Relaxed structures from a DFT study of Cu on Mo's site in free-standing monolayer 2H-MoSe2

They can include metastable forms and reference structures, such as a clean host or a free molecule. Learned potentials proposed many of the starting structures, and made any amorphous part.

A slab (CuMo35Se72, charge -1, net moment 4 μB), relaxed in HSE06:
108
Lattice="19.6876 0 0 -9.8438 17.05 0 0 0 19" pbc="T T F"
Se 8.028 16.002 7.717
Se 6.505 13.21 7.824
Se 4.849 16.078 7.824
Se 6.555 1.895 7.912
Se 9.839 1.895 7.886
Se 13.124 1.895 7.867
Se 16.441 1.902 7.877
Se 4.919 4.729 7.912
Se 8.2 4.734 7.892
Se 11.486 4.738 7.878
Se 14.774 4.741 7.875
Se -1.627 4.774 7.881
Se 1.644 4.75 7.912
Se -3.277 7.587 7.88
Se 0.004 7.585 7.895
Se 3.279 7.576 7.892
Se 6.561 7.572 7.886
Se 9.846 7.578 7.878
Se 13.128 7.579 7.876
Se -4.912 10.418 7.88
Se -1.64 10.42 7.882
Se 1.63 10.413 7.879
Se 4.904 10.401 7.869
Se 8.203 10.418 7.867
Se 11.494 10.424 7.876
Se 3.248 13.241 7.858
Se -6.522 13.254 7.881
Se -3.273 13.26 7.895
Se -0.011 13.255 7.879
Se 9.868 13.288 7.877
Se -4.907 16.099 7.912
Se -1.643 16.101 7.892
Se 1.616 16.096 7.869
Se -0.001 1.891 7.997
Se 3.267 1.886 7.963
Se -8.206 16.103 7.996
Mo 8.128 14.17 9.446
Mo 6.492 17.003 9.446
Mo 8.21 2.843 9.545
Mo 11.488 2.841 9.525
Mo 14.767 2.839 9.514
Mo -3.28 5.702 9.533
Mo 6.567 5.688 9.545
Mo 9.848 5.686 9.53
Mo 13.13 5.685 9.524
Mo -4.92 8.526 9.528
Mo -1.641 8.535 9.537
Mo 1.642 8.534 9.541
Mo 4.92 8.526 9.534
Mo 8.205 8.528 9.525
Mo 11.488 8.528 9.525
Mo 6.541 11.349 9.511
Mo -6.545 11.358 9.534
Mo -3.273 11.361 9.537
Mo -0.002 11.365 9.533
Mo 3.27 11.359 9.522
Mo 9.843 11.369 9.514
Mo -1.632 14.204 9.541
Mo 1.629 14.202 9.522
Mo 4.891 14.19 9.49
Mo 0 17.048 9.534
Mo 3.256 17.04 9.511
Mo 4.932 2.847 9.576
Mo -1.652 2.937 9.562
Mo 1.66 2.921 9.607
Mo 0.001 5.709 9.558
Mo 3.286 5.704 9.559
Mo -8.127 14.15 9.563
Mo -4.899 14.196 9.558
Mo -6.483 17.027 9.607
Mo -3.26 17.043 9.559
Cu 0.371 0.212 9.742
Se 8.227 16.116 11.016
Se 16.414 1.844 11.136
Se 6.539 13.258 11.145
Se 9.804 13.293 11.136
Se 4.907 16.083 11.145
Se 3.296 1.902 11.235
Se 6.584 1.895 11.208
Se 9.858 1.895 11.184
Se 13.133 1.887 11.165
Se 8.215 4.743 11.189
Se 11.492 4.736 11.174
Se 14.767 4.727 11.171
Se -1.656 4.794 11.221
Se 1.651 4.804 11.237
Se 4.933 4.754 11.208
Se -3.287 7.589 11.184
Se -0.001 7.605 11.197
Se 3.287 7.601 11.197
Se 6.57 7.59 11.184
Se 9.847 7.584 11.174
Se 13.125 7.577 11.175
Se -4.914 10.409 11.184
Se -1.637 10.421 11.189
Se 1.64 10.428 11.185
Se 4.916 10.423 11.176
Se 8.201 10.43 11.165
Se 11.477 10.425 11.171
Se -6.519 13.219 11.221
Se -3.258 13.246 11.197
Se 0.008 13.256 11.185
Se 3.275 13.257 11.164
Se -4.857 16.077 11.237
Se -1.617 16.096 11.198
Se 1.641 16.095 11.176
Se -0.007 2.034 11.283
Se -8.085 16.026 11.283

A slab (CuMo35Se72, charge -1, net moment 2 μB), relaxed in HSE06:
108
Lattice="19.6876 0 0 -9.8438 17.05 0 0 0 19" pbc="T T F"
Se 8.029 16.002 7.703
Se 3.245 13.24 7.84
Se 6.501 13.208 7.803
Se 4.845 16.076 7.803
Se 6.551 1.895 7.902
Se 9.837 1.896 7.871
Se 13.123 1.895 7.851
Se 16.443 1.903 7.862
Se 4.917 4.726 7.902
Se 8.199 4.734 7.879
Se 11.485 4.738 7.864
Se 14.775 4.743 7.862
Se -1.627 4.779 7.869
Se 1.643 4.751 7.901
Se -3.278 7.588 7.867
Se 0.003 7.586 7.882
Se 3.279 7.576 7.878
Se 6.561 7.571 7.871
Se 9.846 7.578 7.864
Se 13.128 7.579 7.863
Se -4.912 10.417 7.867
Se -1.641 10.419 7.867
Se 1.629 10.412 7.862
Se 4.903 10.4 7.852
Se 8.203 10.417 7.852
Se 11.495 10.424 7.863
Se -6.519 13.251 7.87
Se -3.273 13.259 7.882
Se -0.012 13.254 7.862
Se 9.87 13.289 7.863
Se -4.908 16.097 7.902
Se -1.643 16.101 7.878
Se 1.614 16.096 7.852
Se -0.006 1.866 8.027
Se 3.259 1.881 7.971
Se -8.229 16.111 8.027
Mo 8.119 14.168 9.428
Mo 6.485 16.997 9.428
Mo 8.209 2.842 9.533
Mo 11.488 2.841 9.51
Mo 14.767 2.839 9.497
Mo -3.28 5.704 9.521
Mo 0.002 5.712 9.549
Mo 3.286 5.706 9.547
Mo 6.566 5.688 9.533
Mo 9.848 5.685 9.517
Mo 13.129 5.685 9.511
Mo -4.92 8.526 9.516
Mo -1.642 8.536 9.523
Mo 1.642 8.536 9.526
Mo 4.92 8.526 9.519
Mo 8.204 8.528 9.51
Mo 11.488 8.528 9.512
Mo 6.54 11.349 9.494
Mo -6.544 11.357 9.522
Mo -3.273 11.36 9.524
Mo -0.003 11.365 9.517
Mo 3.269 11.359 9.505
Mo 9.842 11.369 9.498
Mo -4.896 14.195 9.55
Mo -1.631 14.204 9.527
Mo 1.628 14.201 9.505
Mo 4.888 14.189 9.47
Mo -3.259 17.042 9.547
Mo 0 17.048 9.518
Mo 3.255 17.039 9.493
Mo 4.932 2.847 9.57
Mo -1.656 2.945 9.552
Mo 1.656 2.94 9.612
Mo -8.121 14.143 9.553
Mo -6.47 17.014 9.613
Cu 0.401 0.228 9.77
Se 8.23 16.118 10.988
Se 16.413 1.839 11.118
Se 13.134 1.885 11.149
Se 8.199 10.431 11.149
Se 3.274 13.257 11.146
Se 6.534 13.258 11.128
Se 9.799 13.295 11.119
Se 4.905 16.079 11.128
Se 3.295 1.903 11.232
Se 6.586 1.894 11.198
Se 9.86 1.894 11.169
Se 8.215 4.743 11.175
Se 11.492 4.735 11.16
Se 14.767 4.725 11.157
Se -1.657 4.798 11.213
Se 1.652 4.821 11.234
Se 4.933 4.757 11.198
Se -3.287 7.59 11.171
Se -0.002 7.61 11.184
Se 3.288 7.605 11.183
Se 6.57 7.591 11.17
Se 9.846 7.584 11.161
Se 13.124 7.577 11.162
Se -4.914 10.408 11.172
Se -1.636 10.422 11.175
Se 1.641 10.429 11.17
Se 4.915 10.424 11.159
Se 11.475 10.426 11.158
Se -6.517 13.216 11.214
Se -3.254 13.243 11.184
Se 0.009 13.256 11.17
Se -4.841 16.07 11.235
Se -1.613 16.095 11.183
Se 1.642 16.094 11.159
Se -0.006 2.062 11.295
Se -8.059 16.014 11.297

A slab (CuMo35Se72, charge -1), relaxed in HSE06:
108
Lattice="19.6876 0 0 -9.8438 17.05 0 0 0 19" pbc="T T F"
Se 8.062 15.965 7.734
Se 9.862 1.89 7.84
Se 13.156 1.878 7.829
Se 8.222 4.733 7.844
Se 11.511 4.724 7.839
Se 14.8 4.705 7.846
Se -3.278 7.577 7.848
Se 3.283 7.595 7.839
Se 6.569 7.573 7.837
Se 9.861 7.566 7.834
Se 13.142 7.562 7.837
Se -4.932 10.426 7.842
Se -1.659 10.425 7.839
Se 1.617 10.418 7.833
Se 4.894 10.398 7.818
Se 8.193 10.395 7.823
Se 11.499 10.406 7.836
Se 3.239 13.234 7.815
Se 6.505 13.191 7.79
Se 9.839 13.22 7.802
Se -6.586 13.288 7.842
Se -0.029 13.257 7.833
Se -1.656 16.104 7.843
Se 1.617 16.09 7.829
Se 4.851 16.055 7.789
Se 3.321 1.93 7.892
Se 6.581 1.899 7.861
Se 16.511 1.858 7.876
Se -1.603 4.77 7.852
Se 1.671 4.791 7.854
Se 4.941 4.753 7.86
Se 0.001 7.595 7.852
Se -3.31 13.274 7.854
Se -4.952 16.123 7.853
Se 0.074 1.948 7.965
Se -8.377 16.195 8.014
Mo 8.163 14.09 9.429
Mo 6.523 16.905 9.432
Mo 8.234 2.842 9.496
Mo 11.516 2.826 9.485
Mo 14.802 2.8 9.484
Mo -1.583 2.935 9.54
Mo 4.964 2.869 9.52
Mo -3.26 5.68 9.499
Mo 0.018 5.72 9.519
Mo 3.301 5.732 9.508
Mo 6.587 5.693 9.496
Mo 9.868 5.675 9.487
Mo 13.155 5.667 9.488
Mo -4.923 8.525 9.491
Mo -1.645 8.539 9.496
Mo 1.642 8.541 9.495
Mo 4.921 8.53 9.486
Mo 8.213 8.513 9.479
Mo 11.5 8.509 9.484
Mo 6.524 11.328 9.467
Mo 9.837 11.341 9.469
Mo -6.565 11.38 9.491
Mo -3.295 11.369 9.493
Mo -0.019 11.369 9.488
Mo 3.26 11.354 9.477
Mo 11.429 14.143 9.493
Mo -4.949 14.23 9.505
Mo -1.653 14.211 9.492
Mo 1.618 14.193 9.478
Mo 4.877 14.174 9.454
Mo -3.281 17.044 9.504
Mo -0.005 17.043 9.487
Mo 3.264 17.03 9.474
Mo 3.35 0.053 9.55
Mo 1.76 2.977 9.56
Cu 0.422 0.409 9.671
Se 8.21 16.042 10.978
Se 16.48 1.813 11.098
Se 9.874 1.887 11.138
Se 13.156 1.868 11.133
Se 8.231 4.738 11.142
Se 11.511 4.722 11.133
Se 14.791 4.697 11.135
Se -3.286 7.585 11.142
Se 6.576 7.588 11.136
Se 9.857 7.572 11.132
Se 13.135 7.563 11.138
Se -4.935 10.424 11.14
Se -1.655 10.431 11.145
Se 1.627 10.432 11.14
Se 4.904 10.416 11.135
Se 8.192 10.405 11.119
Se 11.48 10.409 11.127
Se 3.259 13.244 11.124
Se 6.524 13.219 11.111
Se 9.797 13.223 11.121
Se -3.3 13.266 11.14
Se -0.015 13.26 11.139
Se -1.638 16.099 11.146
Se 1.633 16.087 11.13
Se 4.891 16.052 11.12
Se 3.354 1.94 11.194
Se 6.604 1.897 11.153
Se -1.625 4.8 11.186
Se 1.684 4.84 11.203
Se 4.955 4.772 11.157
Se 0.001 7.618 11.155
Se 3.293 7.616 11.153
Se -6.597 13.281 11.156
Se -8.233 16.139 11.164
Se -4.906 16.103 11.184
Se 0.069 2.105 11.266

A slab (CuMo35Se72, charge -1, net moment 2 μB), relaxed in HSE06:
108
Lattice="19.6876 0 0 -9.8438 17.05 0 0 0 19" pbc="T T F"
Se 8.029 16.002 7.694
Se 13.123 1.896 7.844
Se 4.902 10.398 7.843
Se 8.204 10.416 7.844
Se 3.243 13.239 7.829
Se 6.502 13.207 7.793
Se 1.612 16.096 7.843
Se 4.844 16.077 7.793
Se 6.548 1.894 7.903
Se 9.835 1.896 7.865
Se 16.445 1.905 7.86
Se 1.642 4.748 7.905
Se 4.915 4.723 7.903
Se 8.197 4.732 7.875
Se 11.485 4.738 7.858
Se 14.775 4.743 7.858
Se -1.626 4.777 7.871
Se -3.278 7.587 7.864
Se 0.002 7.583 7.88
Se 3.277 7.572 7.875
Se 6.56 7.568 7.865
Se 9.846 7.576 7.858
Se 13.128 7.579 7.857
Se -4.913 10.417 7.863
Se -1.643 10.418 7.862
Se 1.627 10.41 7.855
Se 11.495 10.423 7.857
Se -6.519 13.252 7.87
Se -3.276 13.26 7.88
Se -0.015 13.254 7.855
Se 9.873 13.288 7.858
Se -4.911 16.098 7.905
Se -1.647 16.102 7.874
Se -0.004 1.868 8.034
Se 3.256 1.88 7.978
Se -8.229 16.112 8.033
Mo 8.119 14.166 9.42
Mo 6.484 16.997 9.42
Mo 8.208 2.841 9.53
Mo 11.487 2.84 9.503
Mo 14.766 2.838 9.493
Mo -3.281 5.704 9.519
Mo 3.285 5.706 9.548
Mo 6.565 5.688 9.53
Mo 9.847 5.685 9.511
Mo 13.128 5.684 9.505
Mo -4.921 8.525 9.511
Mo -1.643 8.535 9.52
Mo 1.641 8.535 9.522
Mo 4.92 8.526 9.512
Mo 8.203 8.527 9.503
Mo 11.487 8.527 9.505
Mo 6.539 11.348 9.484
Mo -6.545 11.356 9.518
Mo -3.273 11.359 9.52
Mo -0.003 11.365 9.511
Mo 3.268 11.358 9.495
Mo 9.841 11.368 9.492
Mo -1.631 14.203 9.522
Mo 1.627 14.2 9.495
Mo 4.888 14.188 9.459
Mo -3.26 17.041 9.548
Mo 0 17.047 9.512
Mo 3.254 17.038 9.484
Mo 4.932 2.847 9.574
Mo -1.657 2.946 9.557
Mo 1.656 2.941 9.621
Mo 0.001 5.712 9.551
Mo -8.122 14.142 9.555
Mo -4.896 14.194 9.55
Mo -6.47 17.013 9.621
Cu 0.405 0.235 9.78
Se 8.228 16.117 10.979
Se 16.409 1.836 11.115
Se 13.132 1.883 11.142
Se 8.197 10.431 11.141
Se 3.274 13.257 11.136
Se 6.532 13.257 11.118
Se 9.795 13.292 11.115
Se 4.904 16.078 11.118
Se 3.297 1.903 11.239
Se 6.588 1.894 11.199
Se 9.86 1.893 11.164
Se 8.215 4.743 11.171
Se 11.491 4.734 11.154
Se 14.764 4.724 11.153
Se -1.659 4.8 11.214
Se 1.652 4.826 11.239
Se 4.934 4.759 11.199
Se -3.289 7.591 11.168
Se -0.002 7.613 11.182
Se 3.289 7.608 11.18
Se 6.57 7.593 11.164
Se 9.845 7.584 11.154
Se 13.122 7.576 11.157
Se -4.914 10.406 11.168
Se -1.635 10.423 11.171
Se 1.641 10.431 11.163
Se 4.915 10.426 11.151
Se 11.473 10.424 11.153
Se -6.517 13.213 11.213
Se -3.252 13.241 11.182
Se 0.011 13.256 11.163
Se -4.839 16.067 11.238
Se -1.611 16.093 11.18
Se 1.642 16.093 11.151
Se -0.008 2.067 11.306
Se -8.06 16.01 11.303

A slab (CuMo35Se72, charge -2, net moment 1 μB), relaxed in r2SCAN+rVV10:
108
Lattice="19.822 0 0 -9.911 17.1663 0 0 0 19" pbc="T T F"
Se 8.112 16.126 7.676
Se 13.21 1.906 7.844
Se 16.549 1.927 7.843
Se 4.936 10.473 7.844
Se 8.255 10.485 7.844
Se 3.272 13.333 7.831
Se 6.559 13.304 7.791
Se 9.945 13.361 7.84
Se 1.627 16.205 7.845
Se 4.888 16.192 7.789
Se 6.585 1.904 7.906
Se 9.899 1.906 7.869
Se -1.636 4.809 7.866
Se 1.649 4.776 7.906
Se 4.942 4.751 7.906
Se 8.249 4.762 7.878
Se 11.563 4.769 7.86
Se 14.877 4.776 7.857
Se -3.298 7.642 7.86
Se 0.003 7.637 7.88
Se 3.298 7.625 7.877
Se 6.6 7.619 7.869
Se 9.912 7.628 7.859
Se 13.219 7.631 7.857
Se -4.943 10.49 7.86
Se -1.651 10.492 7.862
Se 1.64 10.484 7.858
Se 11.576 10.494 7.857
Se -6.569 13.346 7.868
Se -0.012 13.345 7.858
Se -3.297 13.351 7.88
Se -4.952 16.207 7.905
Se -1.659 16.21 7.877
Se -0.01 1.87 8.041
Se 3.266 1.886 7.983
Se -8.303 16.224 8.042
Mo 8.21 14.274 9.408
Mo 6.556 17.127 9.407
Mo 8.26 2.858 9.539
Mo 11.564 2.857 9.511
Mo 14.866 2.855 9.495
Mo -3.298 5.748 9.522
Mo 6.605 5.724 9.538
Mo 9.913 5.722 9.519
Mo 13.219 5.723 9.512
Mo -4.951 8.586 9.516
Mo -1.653 8.597 9.526
Mo 1.652 8.597 9.531
Mo 4.951 8.588 9.522
Mo 8.257 8.584 9.511
Mo 11.567 8.584 9.512
Mo -6.582 11.436 9.522
Mo -3.294 11.437 9.526
Mo -0.001 11.444 9.519
Mo 3.293 11.439 9.504
Mo 6.582 11.432 9.491
Mo 9.906 11.444 9.495
Mo -1.641 14.299 9.531
Mo 1.642 14.298 9.505
Mo 4.931 14.291 9.462
Mo 0.001 17.16 9.522
Mo 3.281 17.15 9.491
Mo 4.956 2.861 9.583
Mo -1.696 2.965 9.557
Mo 1.651 2.959 9.63
Mo 3.302 5.746 9.556
Mo 0.002 5.752 9.556
Mo -8.202 14.215 9.556
Mo -4.93 14.293 9.555
Mo -6.527 17.116 9.629
Mo -3.285 17.153 9.556
Cu 0.491 0.288 9.806
Se 8.392 16.288 10.906
Se 16.516 1.847 11.128
Se 3.308 13.354 11.149
Se 6.602 13.368 11.119
Se 9.859 13.372 11.133
Se 4.966 16.197 11.121
Se 6.626 1.903 11.213
Se 9.926 1.903 11.178
Se 13.224 1.893 11.153
Se -1.672 4.829 11.224
Se 4.961 4.787 11.213
Se 8.268 4.773 11.186
Se 11.571 4.765 11.167
Se 14.869 4.755 11.162
Se -3.309 7.644 11.181
Se 6.612 7.644 11.178
Se 9.913 7.636 11.167
Se 13.215 7.629 11.168
Se -0.003 7.665 11.195
Se 3.309 7.661 11.195
Se -4.947 10.479 11.181
Se -1.646 10.495 11.184
Se 1.654 10.505 11.178
Se 4.951 10.503 11.167
Se 8.251 10.503 11.153
Se 11.553 10.497 11.162
Se -6.57 13.305 11.222
Se -3.277 13.331 11.195
Se 0.013 13.347 11.179
Se -1.623 16.201 11.195
Se 1.661 16.202 11.166
Se 3.307 1.908 11.251
Se -0.015 2.084 11.324
Se 1.658 4.857 11.252
Se -8.12 16.112 11.321
Se -4.878 16.174 11.252

A slab (CuMo35Se72, charge -2, net moment 3 μB), relaxed in r2SCAN+rVV10:
108
Lattice="19.822 0 0 -9.911 17.1663 0 0 0 19" pbc="T T F"
Se -0.009 2.115 7.676
Se -8.166 16.121 7.706
Se 3.305 1.908 7.758
Se 6.622 1.903 7.793
Se 9.927 1.902 7.822
Se 13.236 1.892 7.842
Se 4.961 4.786 7.793
Se 8.269 4.769 7.818
Se 11.575 4.761 7.833
Se 14.877 4.751 7.835
Se -1.668 4.857 7.768
Se 1.665 4.869 7.754
Se 6.612 7.639 7.827
Se 9.914 7.629 7.835
Se 13.218 7.624 7.833
Se -3.31 7.652 7.821
Se -0.001 7.678 7.805
Se 3.311 7.666 7.808
Se -4.952 10.485 7.821
Se -1.65 10.503 7.817
Se 1.654 10.51 7.823
Se 4.952 10.502 7.834
Se 11.557 10.485 7.843
Se -6.594 13.314 7.793
Se -3.291 13.339 7.811
Se 0.008 13.352 7.822
Se -4.903 16.181 7.759
Se -1.634 16.204 7.809
Se 1.661 16.203 7.834
Se 16.548 1.833 7.881
Se 8.25 10.49 7.852
Se 9.863 13.338 7.86
Se 3.309 13.351 7.85
Se 6.613 13.361 7.886
Se 4.969 16.187 7.872
Se 8.389 16.262 8.081
Cu 0.446 0.316 9.204
Mo 4.954 2.862 9.425
Mo -1.659 2.995 9.433
Mo 1.662 2.971 9.379
Mo 0.002 5.769 9.445
Mo 3.307 5.755 9.449
Mo -6.552 17.122 9.386
Mo -3.297 17.155 9.449
Mo 14.881 2.85 9.5
Mo 8.262 2.855 9.465
Mo 11.572 2.852 9.487
Mo 6.606 5.72 9.466
Mo 9.916 5.715 9.483
Mo 13.227 5.716 9.488
Mo -3.298 5.752 9.477
Mo -4.952 8.589 9.485
Mo -1.652 8.604 9.475
Mo 1.653 8.604 9.472
Mo 4.952 8.59 9.482
Mo 8.259 8.574 9.494
Mo 11.57 8.573 9.492
Mo -6.585 11.436 9.483
Mo -3.3 11.441 9.477
Mo -0.004 11.45 9.482
Mo 3.295 11.44 9.497
Mo 6.581 11.426 9.512
Mo 9.907 11.429 9.51
Mo 11.576 14.205 9.458
Mo -4.946 14.298 9.452
Mo -1.648 14.302 9.471
Mo 1.643 14.298 9.494
Mo 4.933 14.29 9.537
Mo -0.001 17.161 9.478
Mo 3.291 17.151 9.504
Mo 8.25 14.237 9.59
Mo 6.566 17.087 9.591
Se -0.004 1.911 10.977
Se 3.265 1.89 11.03
Se -8.344 16.227 10.958
Se 6.586 1.904 11.1
Se 9.906 1.904 11.132
Se 16.581 1.911 11.135
Se -1.633 4.825 11.136
Se 1.652 4.793 11.099
Se 4.942 4.754 11.101
Se 8.253 4.758 11.125
Se 11.569 4.761 11.139
Se 14.886 4.767 11.142
Se -3.299 7.646 11.139
Se 0.004 7.649 11.124
Se 3.299 7.634 11.128
Se 6.6 7.615 11.136
Se 9.914 7.618 11.145
Se 13.224 7.623 11.144
Se -4.946 10.493 11.144
Se -1.653 10.499 11.139
Se 1.64 10.491 11.144
Se 11.58 10.48 11.147
Se -6.588 13.349 11.134
Se -3.307 13.356 11.123
Se -0.014 13.351 11.143
Se -4.968 16.211 11.102
Se -1.664 16.212 11.124
Se 13.225 1.904 11.152
Se 4.937 10.475 11.16
Se 8.252 10.473 11.16
Se 3.274 13.334 11.168
Se 6.572 13.305 11.205
Se 9.943 13.327 11.182
Se 1.631 16.207 11.15
Se 4.89 16.183 11.21
Se 8.114 16.112 11.324

A slab (CuMo35Se72, charge -2, net moment 1 μB), relaxed in r2SCAN+rVV10:
108
Lattice="19.822 0 0 -9.911 17.1663 0 0 0 19" pbc="T T F"
Se 3.309 1.909 7.745
Se -0.016 2.08 7.674
Se 1.659 4.855 7.745
Se -8.114 16.11 7.674
Se -4.875 16.174 7.746
Se 6.628 1.903 7.784
Se 9.928 1.904 7.82
Se 13.224 1.894 7.846
Se -1.672 4.826 7.775
Se 4.963 4.788 7.784
Se 8.27 4.774 7.812
Se 11.572 4.766 7.831
Se 14.87 4.756 7.837
Se -3.308 7.643 7.817
Se 6.613 7.645 7.82
Se 9.914 7.638 7.832
Se 13.216 7.63 7.83
Se -0.002 7.664 7.803
Se 3.31 7.661 7.803
Se -4.945 10.479 7.818
Se -1.644 10.494 7.814
Se 1.656 10.505 7.82
Se 4.953 10.504 7.833
Se 8.253 10.506 7.847
Se 11.554 10.5 7.838
Se -6.565 13.304 7.775
Se -3.274 13.331 7.804
Se 0.016 13.347 7.82
Se -1.621 16.201 7.803
Se 1.663 16.202 7.832
Se 16.513 1.849 7.868
Se 3.309 13.354 7.85
Se 6.602 13.369 7.88
Se 9.859 13.379 7.872
Se 4.969 16.199 7.88
Se 8.395 16.29 8.096
Cu 0.496 0.283 9.188
Mo 4.958 2.862 9.414
Mo -1.698 2.958 9.442
Mo 1.651 2.956 9.367
Mo 3.303 5.745 9.441
Mo 0.003 5.751 9.442
Mo -8.191 14.216 9.443
Mo -4.927 14.292 9.443
Mo -6.523 17.117 9.367
Mo -3.283 17.153 9.442
Mo 8.261 2.858 9.459
Mo 11.565 2.858 9.488
Mo 14.866 2.856 9.504
Mo -3.297 5.748 9.476
Mo 6.606 5.725 9.459
Mo 9.914 5.723 9.479
Mo 13.22 5.725 9.487
Mo -4.949 8.586 9.482
Mo -1.652 8.596 9.472
Mo 1.653 8.596 9.467
Mo 4.952 8.587 9.477
Mo 8.258 8.586 9.488
Mo 11.568 8.586 9.487
Mo -6.581 11.436 9.477
Mo -3.291 11.437 9.473
Mo 0 11.443 9.479
Mo 3.294 11.439 9.495
Mo 6.584 11.432 9.509
Mo 9.907 11.447 9.505
Mo -1.639 14.299 9.468
Mo 1.643 14.298 9.495
Mo 4.932 14.291 9.538
Mo 0.003 17.16 9.477
Mo 3.282 17.15 9.509
Mo 8.203 14.279 9.595
Mo 6.557 17.136 9.593
Se -0.01 1.863 10.953
Se 3.268 1.886 11.013
Se -8.298 16.223 10.955
Se 6.586 1.904 11.091
Se 9.9 1.907 11.13
Se -1.635 4.805 11.13
Se 1.65 4.773 11.091
Se 4.943 4.751 11.091
Se 8.25 4.763 11.12
Se 11.563 4.77 11.139
Se 14.878 4.777 11.141
Se -3.296 7.641 11.138
Se 0.005 7.635 11.118
Se 3.299 7.624 11.121
Se 6.602 7.619 11.13
Se 9.913 7.629 11.139
Se 13.22 7.632 11.142
Se -4.941 10.49 11.139
Se -1.649 10.491 11.136
Se 1.642 10.483 11.141
Se 11.577 10.496 11.142
Se -6.563 13.345 11.133
Se -0.01 13.345 11.141
Se -3.294 13.351 11.119
Se -4.95 16.207 11.092
Se -1.657 16.21 11.121
Se 13.21 1.907 11.155
Se 16.547 1.931 11.158
Se 4.937 10.472 11.154
Se 8.257 10.486 11.156
Se 3.272 13.333 11.168
Se 6.557 13.302 11.211
Se 9.946 13.367 11.158
Se 1.628 16.205 11.154
Se 4.89 16.194 11.21
Se 8.111 16.127 11.326

A slab (CuMo35Se72, charge -2, net moment 5 μB), relaxed in r2SCAN+rVV10:
108
Lattice="19.822 0 0 -9.911 17.1663 0 0 0 19" pbc="T T F"
Se 3.307 1.909 7.721
Se -0.021 2.063 7.67
Se -1.671 4.864 7.724
Se 1.658 4.855 7.716
Se -6.533 13.286 7.724
Se -8.132 16.113 7.667
Se -4.877 16.175 7.716
Se 6.631 1.907 7.752
Se 9.934 1.907 7.792
Se 13.235 1.892 7.828
Se 4.967 4.789 7.752
Se 8.276 4.778 7.783
Se 11.577 4.767 7.809
Se 14.874 4.75 7.815
Se -3.311 7.647 7.791
Se 6.619 7.649 7.792
Se 9.917 7.643 7.809
Se 13.215 7.63 7.807
Se 0 7.674 7.769
Se 3.311 7.661 7.77
Se -4.944 10.475 7.791
Se -1.644 10.495 7.781
Se 1.653 10.505 7.789
Se 4.95 10.5 7.811
Se 8.256 10.516 7.828
Se 11.55 10.506 7.815
Se -3.265 13.329 7.769
Se 0.013 13.346 7.789
Se 3.294 13.346 7.828
Se -1.621 16.204 7.77
Se 1.657 16.203 7.811
Se 16.543 1.828 7.883
Se 6.568 13.355 7.851
Se 9.855 13.414 7.884
Se 4.938 16.177 7.851
Se 8.343 16.261 8.078
Cu 0.43 0.246 9.178
Mo 1.654 2.96 9.346
Mo -6.521 17.118 9.345
Mo 4.962 2.865 9.382
Mo 8.265 2.862 9.428
Mo -1.647 3.027 9.407
Mo 3.305 5.746 9.407
Mo 6.61 5.727 9.428
Mo -3.295 5.75 9.449
Mo 0 5.765 9.41
Mo -1.651 8.6 9.441
Mo 1.654 8.598 9.435
Mo 4.951 8.582 9.448
Mo -6.578 11.438 9.449
Mo -3.289 11.437 9.441
Mo -0.003 11.443 9.449
Mo -8.111 14.226 9.407
Mo -4.918 14.283 9.41
Mo -1.637 14.3 9.435
Mo -3.282 17.156 9.407
Mo -0.003 17.163 9.449
Mo 11.571 2.858 9.465
Mo 14.872 2.858 9.486
Mo 9.917 5.726 9.454
Mo 13.225 5.725 9.465
Mo -4.95 8.587 9.456
Mo 8.26 8.592 9.465
Mo 11.571 8.591 9.465
Mo 3.284 11.432 9.471
Mo 6.577 11.428 9.491
Mo 9.911 11.451 9.485
Mo 1.632 14.294 9.471
Mo 4.905 14.276 9.526
Mo 3.275 17.148 9.492
Mo 8.123 14.262 9.591
Mo 6.502 17.07 9.591
Se -0.01 1.881 10.936
Se -8.286 16.215 10.937
Se 3.274 1.89 10.988
Se 6.589 1.906 11.058
Se 9.9 1.909 11.103
Se 13.218 1.909 11.135
Se 16.587 1.92 11.11
Se -1.627 4.837 11.12
Se 1.652 4.785 11.059
Se 4.945 4.753 11.058
Se 8.252 4.764 11.091
Se 11.566 4.771 11.115
Se 14.885 4.777 11.12
Se -3.295 7.646 11.109
Se 0.007 7.644 11.087
Se 3.298 7.621 11.089
Se 6.603 7.619 11.102
Se 9.914 7.631 11.114
Se 13.222 7.634 11.119
Se -4.937 10.49 11.109
Se -1.65 10.492 11.107
Se 1.634 10.478 11.114
Se 4.928 10.46 11.129
Se 8.262 10.493 11.135
Se 11.579 10.503 11.12
Se -6.535 13.339 11.12
Se -0.02 13.342 11.114
Se -3.287 13.35 11.087
Se 9.957 13.406 11.11
Se -4.941 16.205 11.06
Se -1.662 16.212 11.089
Se 1.612 16.204 11.129
Se 3.247 13.319 11.15
Se 6.514 13.276 11.216
Se 4.844 16.169 11.217
Se 8.063 16.099 11.333
